Relaxed surfaces of Ta7N9 (P321)

Miller indices refer to the conventional cell with roughly a = 5.2 Å, c = 7.7 Å. A slab's termination, or an adsorbate's site, needn't be the most stable one. Unless it was free, the lattice is the bulk crystal's, which may come from another functional.

A (0001) slab (18 N and 14 Ta atoms), relaxed in r2SCAN with the first 13 atoms held:
32
Lattice="5.2012 0 0 -2.6006 4.5043 0 0 0 29.9303" pbc="T T F"
Ta 1.761 0 12.344
Ta -0.881 1.525 12.344
Ta 1.72 2.979 12.344
N 0.835 1.522 13.679
N -1.7 3.02 13.679
N 0.865 4.467 13.679
Ta 0 0 14.814
Ta 0 3.003 15.116
N 1.685 0 16.177
N -0.843 1.459 16.177
N 1.758 3.045 16.177
Ta 2.601 1.501 17.238
Ta 0 0 17.54
Ta 0 3.003 7.936
N 1.71 0.039 8.595
N 4.312 1.461 8.595
N 1.779 3.004 8.595
Ta 2.601 1.501 9.709
Ta 0 0 9.756
N 3.487 0.019 11.017
N 0.873 1.475 11.017
N 3.441 3.011 11.017
N 3.485 0.05 18.678
N 0.901 1.462 18.678
N 3.416 2.993 18.678
Ta -0.889 1.577 20.005
Ta 1.679 2.945 20.005
Ta -0.79 4.486 20.005
N 3.498 0.013 21.344
N 0.863 1.468 21.344
N 3.441 3.023 21.344
Ta 0 0 22.216

A (10-12) slab (36 N and 28 Ta atoms), relaxed in r2SCAN with the first 22 atoms held:
64
Lattice="5.2012 0 0 0 11.8292 0 0 0 25.8018" pbc="T T F"
Ta 2.601 5.622 10.699
Ta 1.72 0.376 11.523
N 4.359 6.341 11.48
N 0.9 10.202 11.475
N 0.865 2.375 11.576
Ta 0 8.336 11.573
Ta 2.601 3.139 12.415
N 3.465 9.1 12.412
N 3.501 1.273 12.513
N 1.758 5.134 12.508
Ta 4.321 11.099 12.465
Ta 0 5.853 13.288
N 0.835 7.912 13.423
N 0.835 0.132 13.484
N 4.286 4.022 13.454
Ta 1.761 9.937 13.454
Ta 0 2.191 13.619
N 1.758 2.911 14.399
N 3.501 6.772 14.394
Ta 4.321 8.775 14.442
Ta 2.601 4.906 14.492
N 3.465 10.774 14.495
N 4.46 10.988 7.42
N 0.767 7.243 7.523
N 0.844 3.081 7.583
Ta 0.275 1.083 7.762
Ta 1.65 5.27 7.816
Ta 0.228 9.17 7.967
Ta 2.896 11.627 8.42
N 3.538 1.782 8.486
N 1.892 9.791 8.605
Ta 4.378 3.775 8.7
N 3.394 5.72 8.655
Ta 5.164 6.577 9.33
N 0.952 0.728 9.523
Ta 1.758 2.736 9.57
N 4.43 8.626 9.569
N 0.877 4.685 9.71
Ta 2.599 9.326 10.422
N 3.412 11.365 10.45
Ta 4.357 1.527 10.545
N 1.672 7.474 10.535
N 3.478 3.564 10.586
N 0.836 5.699 15.285
Ta 1.708 7.689 15.335
Ta 5.19 11.456 15.339
N 0.905 9.672 15.427
N 4.397 1.75 15.469
N 3.488 4.486 16.291
Ta 2.437 2.485 16.382
Ta 4.359 6.528 16.367
N 1.629 0.574 16.507
N 3.376 8.52 16.455
Ta 2.669 10.634 16.893
Ta 1.664 5.311 17.187
Ta 5.083 1.542 17.307
N 4.342 11.439 17.252
N 0.846 7.326 17.354
N 0.853 3.381 17.469
Ta 4.286 4.249 18.082
Ta 2.462 7.985 18.139
N 3.49 2.374 18.157
N 3.335 6.113 18.392
N 2.215 9.846 18.544

A (11-21) slab (45 N and 35 Ta atoms), relaxed in r2SCAN with the first 26 atoms held:
80
Lattice="9.0087 0 0 4.5043 8.0954 0 0 0 27.2124" pbc="T T F"
Ta 9.009 0.668 11.5
Ta 3.003 0.955 11.597
N 6.026 7.421 11.926
N 8.971 7.411 11.954
N 12.028 7.4 11.988
Ta 6.006 2.964 12.278
Ta 7.483 5.872 12.335
Ta 10.534 5.872 12.335
Ta 9.009 3.25 12.375
Ta 4.504 5.859 12.374
N 9.009 1.418 13.533
N 7.487 4.056 13.531
N 3.045 1.394 13.602
N 5.964 1.394 13.602
N 4.542 4.047 13.559
N 10.493 4.035 13.593
Ta 9.009 7.928 13.962
Ta 7.507 0.119 14.059
N 4.467 6.576 14.417
N 10.531 6.585 14.389
N 7.524 6.564 14.451
Ta 1.501 2.128 14.741
Ta 4.504 2.415 14.838
Ta 2.979 5.037 14.798
Ta 6.03 5.037 14.798
Ta 9.009 5.023 14.837
Ta 8.849 4.785 7.839
N 5.965 2.866 8.618
N 8.999 3.07 8.652
N 10.401 5.545 8.694
N 4.518 5.826 8.701
N 7.561 5.831 8.685
N 3.185 3.014 8.781
Ta 4.541 1.43 9.168
Ta 7.539 1.812 9.241
N 6.038 0.114 9.33
N 8.904 0.2 9.514
N 3.069 0.155 9.604
Ta 4.752 4.171 9.595
Ta 10.786 3.706 9.801
Ta 11.986 6.728 9.788
Ta 6.036 6.805 9.796
Ta 9.031 6.686 9.958
N 4.603 2.161 11.019
N 3.052 4.894 10.962
N 7.565 2.235 11.126
N 5.985 4.886 11.072
N 1.481 2.233 11.182
N 9.043 4.902 11.152
N 1.424 0.531 15.921
N 7.486 0.537 16.039
N 4.474 0.584 16.049
N 2.97 3.215 15.968
N 5.981 3.194 16.025
N 9.038 3.207 16.004
Ta 4.512 7.094 16.445
Ta 7.466 7.423 16.57
N 6.052 5.745 16.828
N 8.962 5.719 16.887
N 11.995 5.683 16.887
Ta 10.529 4.136 17.232
Ta 4.528 4.187 17.247
Ta 7.453 4.17 17.194
Ta 8.953 1.497 17.293
Ta 5.933 1.089 17.509
N 1.573 2.341 18.395
N 7.432 2.325 18.502
N 4.594 2.365 18.521
N 7.639 7.643 18.623
N 4.418 7.751 18.563
N 10.51 7.679 18.701
Ta 9.033 6.182 18.795
Ta 12.069 6.263 18.799
Ta 1.582 0.459 19.21
N 4.475 4.86 19.41
N 7.577 4.854 19.352
Ta 3.028 3.293 19.504
Ta 6.039 3.502 19.548
N 10.541 4.832 19.474
Ta 9.007 3.316 19.593
